Relaxed structures from a DFT study of SiFI adsorbed on Si-terminated NiSi2(111)

They can include metastable forms and reference structures, such as a clean host or a free molecule. Learned potentials proposed many of the starting structures, and made any amorphous part.

A slab (FINi36Si73), relaxed in rev-vdW-DF2 with the first 54 atoms held:
111
Lattice="11.5344 0 0 -5.7672 9.9891 0 0 0 27.5" pbc="T T F"
Si 0 2.22 6
Si 3.845 2.22 6
Si 7.69 2.22 6
Si -1.922 5.55 6
Si 1.922 5.55 6
Si 5.767 5.55 6
Si -3.845 8.879 6
Si 0 8.879 6
Si 3.845 8.879 6
Ni 1.922 1.11 6.785
Ni 5.767 1.11 6.785
Ni 9.612 1.11 6.785
Ni 0 4.44 6.785
Ni 3.845 4.44 6.785
Ni 7.69 4.44 6.785
Ni -1.922 7.769 6.785
Ni 1.922 7.769 6.785
Ni 5.767 7.769 6.785
Si 0 0 7.57
Si 3.845 0 7.57
Si 7.69 0 7.57
Si -1.922 3.33 7.57
Si 1.922 3.33 7.57
Si 5.767 3.33 7.57
Si -3.845 6.659 7.57
Si 0 6.659 7.57
Si 3.845 6.659 7.57
Si 1.922 1.11 9.139
Si 5.767 1.11 9.139
Si 9.612 1.11 9.139
Si 0 4.44 9.139
Si 3.845 4.44 9.139
Si 7.69 4.44 9.139
Si -1.922 7.769 9.139
Si 1.922 7.769 9.139
Si 5.767 7.769 9.139
Ni 0 0 9.924
Ni 3.845 0 9.924
Ni 7.69 0 9.924
Ni -1.922 3.33 9.924
Ni 1.922 3.33 9.924
Ni 5.767 3.33 9.924
Ni -3.845 6.659 9.924
Ni 0 6.659 9.924
Ni 3.845 6.659 9.924
Si 0 2.22 10.709
Si 3.845 2.22 10.709
Si 7.69 2.22 10.709
Si -1.922 5.55 10.709
Si 1.922 5.55 10.709
Si 5.767 5.55 10.709
Si -3.845 8.879 10.709
Si 0 8.879 10.709
Si 3.845 8.879 10.709
Si 3.882 0.002 12.273
Si -1.895 3.311 12.28
Si 1.946 3.317 12.278
Si 5.784 3.297 12.273
Si -3.809 6.639 12.28
Si 0.03 6.645 12.28
Si 3.873 6.632 12.275
Si -5.729 9.979 12.275
Si 1.951 9.973 12.271
Ni 5.794 5.5 13.037
Ni -3.788 8.881 13.037
Ni 0.031 2.198 13.063
Ni 3.857 2.213 13.104
Ni 7.713 2.195 13.061
Ni -1.888 5.53 13.056
Ni 1.957 5.535 13.064
Ni 0.034 8.872 13.062
Ni 3.873 8.863 13.051
Si 5.817 7.74 13.723
Si 9.641 1.093 13.849
Si 1.952 7.753 13.85
Si 1.942 1.091 13.906
Si 5.788 1.098 13.872
Si 0.037 4.419 13.866
Si 3.871 4.433 13.906
Si 7.724 4.414 13.858
Si -1.883 7.752 13.858
Si 7.732 2.18 15.444
Si -1.869 5.52 15.443
Si 5.811 5.488 15.437
Si 3.926 8.833 15.427
Si -3.769 8.873 15.437
Si 0.056 8.863 15.445
Si 0.036 2.206 15.466
Si 3.855 2.214 15.497
Si 1.954 5.527 15.467
Ni 5.895 7.696 15.937
Ni 9.654 1.068 16.146
Ni 1.98 7.755 16.147
Ni 1.929 1.078 16.236
Ni 5.788 1.098 16.178
Ni 0.036 4.42 16.174
Ni 3.876 4.45 16.237
Ni 7.745 4.39 16.166
Ni -1.851 7.747 16.166
Si -1.879 3.281 16.902
Si 1.948 3.315 16.943
Si 5.809 3.326 16.909
Si -3.799 6.633 16.859
Si 0.064 6.647 16.904
Si -1.898 9.956 16.909
Si 1.96 9.968 16.891
Si 3.96 6.739 16.988
Si 5.755 9.851 16.987
Si 4.922 8.26 18.618
F 3.965 8.81 19.809
I 6.828 7.171 19.902

A slab (FINi36Si73), relaxed in rev-vdW-DF2 with the first 54 atoms held:
111
Lattice="11.5344 0 0 -5.7672 9.9891 0 0 0 27.5" pbc="T T F"
Si 0 2.22 6
Si 3.845 2.22 6
Si 7.69 2.22 6
Si -1.922 5.55 6
Si 1.922 5.55 6
Si 5.767 5.55 6
Si -3.845 8.879 6
Si 0 8.879 6
Si 3.845 8.879 6
Ni 1.922 1.11 6.785
Ni 5.767 1.11 6.785
Ni 9.612 1.11 6.785
Ni 0 4.44 6.785
Ni 3.845 4.44 6.785
Ni 7.69 4.44 6.785
Ni -1.922 7.769 6.785
Ni 1.922 7.769 6.785
Ni 5.767 7.769 6.785
Si 0 0 7.57
Si 3.845 0 7.57
Si 7.69 0 7.57
Si -1.922 3.33 7.57
Si 1.922 3.33 7.57
Si 5.767 3.33 7.57
Si -3.845 6.659 7.57
Si 0 6.659 7.57
Si 3.845 6.659 7.57
Si 1.922 1.11 9.139
Si 5.767 1.11 9.139
Si 9.612 1.11 9.139
Si 0 4.44 9.139
Si 3.845 4.44 9.139
Si 7.69 4.44 9.139
Si -1.922 7.769 9.139
Si 1.922 7.769 9.139
Si 5.767 7.769 9.139
Ni 0 0 9.924
Ni 3.845 0 9.924
Ni 7.69 0 9.924
Ni -1.922 3.33 9.924
Ni 1.922 3.33 9.924
Ni 5.767 3.33 9.924
Ni -3.845 6.659 9.924
Ni 0 6.659 9.924
Ni 3.845 6.659 9.924
Si 0 2.22 10.709
Si 3.845 2.22 10.709
Si 7.69 2.22 10.709
Si -1.922 5.55 10.709
Si 1.922 5.55 10.709
Si 5.767 5.55 10.709
Si -3.845 8.879 10.709
Si 0 8.879 10.709
Si 3.845 8.879 10.709
Si -1.881 3.318 12.277
Si 1.955 3.31 12.279
Si 5.8 3.306 12.278
Si -3.813 6.639 12.284
Si 3.874 6.641 12.277
Si 0.036 6.654 12.274
Si -5.725 9.973 12.276
Si -1.878 9.964 12.273
Si 1.967 9.978 12.265
Ni 3.886 2.186 13.049
Ni 1.948 5.539 13.048
Ni 3.883 8.861 13.049
Ni 0.035 2.199 13.062
Ni 7.73 2.201 13.05
Ni -1.882 5.543 13.06
Ni 5.794 5.524 13.073
Ni -3.798 8.856 13.06
Ni 0.062 8.874 13.08
Si 3.863 4.408 13.815
Si 7.736 4.42 13.832
Si -1.867 7.759 13.848
Si 5.811 7.755 13.834
Si 1.965 1.088 13.856
Si 5.815 1.102 13.885
Si 9.65 1.087 13.857
Si 0.04 4.422 13.855
Si 1.977 7.748 13.885
Si 0.059 2.187 15.446
Si 3.91 2.164 15.439
Si 7.781 2.186 15.433
Si 1.964 5.533 15.44
Si 3.919 8.876 15.431
Si -1.858 5.525 15.459
Si 5.79 5.495 15.461
Si -3.778 8.847 15.458
Si 0.091 8.867 15.466
Ni 3.836 4.365 16.095
Ni 7.744 4.413 16.114
Ni 5.829 7.727 16.116
Ni -1.83 7.755 16.135
Ni 1.981 1.065 16.163
Ni 5.851 1.104 16.207
Ni 9.689 1.086 16.172
Ni 0.049 4.412 16.163
Ni 2.017 7.744 16.205
Si -1.884 3.313 16.908
Si 1.946 3.277 16.877
Si -3.773 6.633 16.907
Si 0.072 6.635 16.904
Si -5.706 9.929 16.909
Si -1.851 9.963 16.902
Si 2.002 9.968 16.91
Si 5.84 3.339 16.987
Si 3.945 6.616 16.985
Si 4.648 4.839 18.401
I -3.665 6.692 19.423
F 3.728 4.313 19.63

A slab (FINi36Si73), relaxed in rev-vdW-DF2 with the first 54 atoms held:
111
Lattice="11.5344 0 0 -5.7672 9.9891 0 0 0 27.5" pbc="T T F"
Si 0 2.22 6
Si 3.845 2.22 6
Si 7.69 2.22 6
Si -1.922 5.55 6
Si 1.922 5.55 6
Si 5.767 5.55 6
Si -3.845 8.879 6
Si 0 8.879 6
Si 3.845 8.879 6
Ni 1.922 1.11 6.785
Ni 5.767 1.11 6.785
Ni 9.612 1.11 6.785
Ni 0 4.44 6.785
Ni 3.845 4.44 6.785
Ni 7.69 4.44 6.785
Ni -1.922 7.769 6.785
Ni 1.922 7.769 6.785
Ni 5.767 7.769 6.785
Si 0 0 7.57
Si 3.845 0 7.57
Si 7.69 0 7.57
Si -1.922 3.33 7.57
Si 1.922 3.33 7.57
Si 5.767 3.33 7.57
Si -3.845 6.659 7.57
Si 0 6.659 7.57
Si 3.845 6.659 7.57
Si 1.922 1.11 9.139
Si 5.767 1.11 9.139
Si 9.612 1.11 9.139
Si 0 4.44 9.139
Si 3.845 4.44 9.139
Si 7.69 4.44 9.139
Si -1.922 7.769 9.139
Si 1.922 7.769 9.139
Si 5.767 7.769 9.139
Ni 0 0 9.924
Ni 3.845 0 9.924
Ni 7.69 0 9.924
Ni -1.922 3.33 9.924
Ni 1.922 3.33 9.924
Ni 5.767 3.33 9.924
Ni -3.845 6.659 9.924
Ni 0 6.659 9.924
Ni 3.845 6.659 9.924
Si 0 2.22 10.709
Si 3.845 2.22 10.709
Si 7.69 2.22 10.709
Si -1.922 5.55 10.709
Si 1.922 5.55 10.709
Si 5.767 5.55 10.709
Si -3.845 8.879 10.709
Si 0 8.879 10.709
Si 3.845 8.879 10.709
Si 7.717 0.001 12.271
Si -1.879 3.318 12.279
Si 1.959 3.311 12.28
Si 5.813 3.296 12.271
Si -3.809 6.631 12.275
Si 0.035 6.646 12.28
Si 3.874 6.638 12.279
Si -5.742 9.979 12.275
Si -1.889 9.972 12.271
Ni 5.807 5.498 13.037
Ni 3.855 8.878 13.037
Ni 0.039 2.197 13.067
Ni 3.89 2.193 13.061
Ni 7.748 2.213 13.102
Ni -1.886 5.536 13.065
Ni 1.956 5.53 13.057
Ni -3.807 8.862 13.052
Ni 0.034 8.875 13.06
Si 5.786 7.739 13.724
Si -1.881 7.754 13.846
Si 1.968 1.09 13.851
Si 5.819 1.099 13.872
Si 9.666 1.088 13.905
Si 0.037 4.418 13.867
Si 3.882 4.413 13.859
Si 7.736 4.434 13.903
Si 1.953 7.752 13.858
Si 3.908 2.179 15.444
Si 1.981 5.52 15.445
Si 5.83 5.487 15.437
Si -3.818 8.832 15.426
Si 0.051 8.863 15.444
Si 3.876 8.871 15.439
Si 0.073 2.204 15.468
Si 7.784 2.213 15.495
Si -1.845 5.526 15.465
Ni 5.746 7.694 15.939
Ni 1.99 1.065 16.148
Ni -1.871 7.754 16.143
Ni 5.855 1.098 16.179
Ni 9.713 1.08 16.234
Ni 0.074 4.419 16.174
Ni 3.899 4.386 16.167
Ni 7.768 4.449 16.234
Ni 1.958 7.747 16.167
Si -1.844 3.314 16.939
Si 1.983 3.28 16.907
Si 5.833 3.326 16.908
Si 0.04 6.645 16.901
Si 3.904 6.633 16.867
Si -1.853 9.967 16.887
Si 2.005 9.956 16.91
Si -3.853 6.74 16.985
Si -5.651 9.851 16.983
Si 6.731 8.269 18.62
F -3.814 8.838 19.773
I 4.865 7.198 19.958
